Crystal record: AgZnSn (P63mc)

This crystal was modelled from MgZnSn (P63mc; itself a constructed crystal) by replacing Mg by Ag.

Method
PBEsol: plane-wave DFT (our DFT code), gave the structure
PET-MAD-S 1.6: machine-learned potential, relaxed for itself

Computing times, on virtual CPUs of a shared AMD EPYC server
Method | k-points | One run
PBEsol (our DFT code) | 9×9×5 | 31 s on 1 CPU
r2SCAN (our DFT code) | 9×9×5 | 47 s on 1 CPU
MS1 (VASP) | 9×9×5 | not given
HSE06 (our DFT code) | 7×7×4 | 62 s on 4 CPUs
PET-MAD-S 1.6 | n/a | under 1 s on 1 CPU
One run is the wall time to compute the 6-atom cell from scratch, at fixed geometry with those k-points, plus any analysis of its bands, orbitals and charges, which differs between methods.

An atom moved by 0.8 Å as the cell relaxed, so its bonds may not be those that it was built with. A machine-learned potential finds that this structure, once disturbed, distorts and gains at least 35 meV per atom. The plasma energy is the unscreened one, from the bands' slopes on the Fermi surface, which was sampled on a fine grid of its own, and not on the k-mesh. It is not the plasmon's energy, which is shifted by transitions between bands. Among metals that have been measured, Drude fits to optical data mostly come within 10% of such values for simple and noble metals. They are up to about 40% lower for transition metals and their compounds, and lower still for strongly correlated ones. The mean over directions is a root mean square. The product ρλ of resistivity and mean free path follows from the Fermi surface alone, which was sampled on a fine grid of its own, and not on the k-mesh. It assumes one mean free path λ for all electrons, and gives neither ρ nor λ by itself. The smaller it is, the less resistivity a thin film's or wire's surfaces add. As a guide to real films it is rough: among metals that have been measured, fits to resistivity against thickness match it for some, and are larger for most, at times tenfold. The mean over directions is a harmonic one.

Properties
Formation energy (eV/atom): PBEsol gives 0.129, PET-MAD-S 1.6 gives 0.139
Volume per atom (Å³): PBEsol gives 22.35, PET-MAD-S 1.6 gives 22.69
Drude plasma energy (mean over directions), in eV: PBEsol gives 5.89
Resistivity times mean free path, ρλ (mean over directions), in 10⁻¹⁶ Ω m²: PBEsol gives 11.7

It has no band gap in PBEsol. It has none in HSE06 either.

Stability
At 0 K, PBEsol finds it unstable, with imaginary vibration at the zone centre (down to 27i cm⁻¹). In PBEsol it is unstable against its elements.

Structure
The crystal is hexagonal (P63mc). Its primitive cell in extended XYZ format, in Å:
6
Lattice="4.5389 0 0 -2.2694 3.9308 0 0 0 7.5173" pbc="T T T"
Ag 0 0 0.747
Ag 0 0 4.506
Zn 0 2.621 0.595
Zn 2.269 1.31 4.354
Sn 0 2.621 5.476
Sn 2.269 1.31 1.717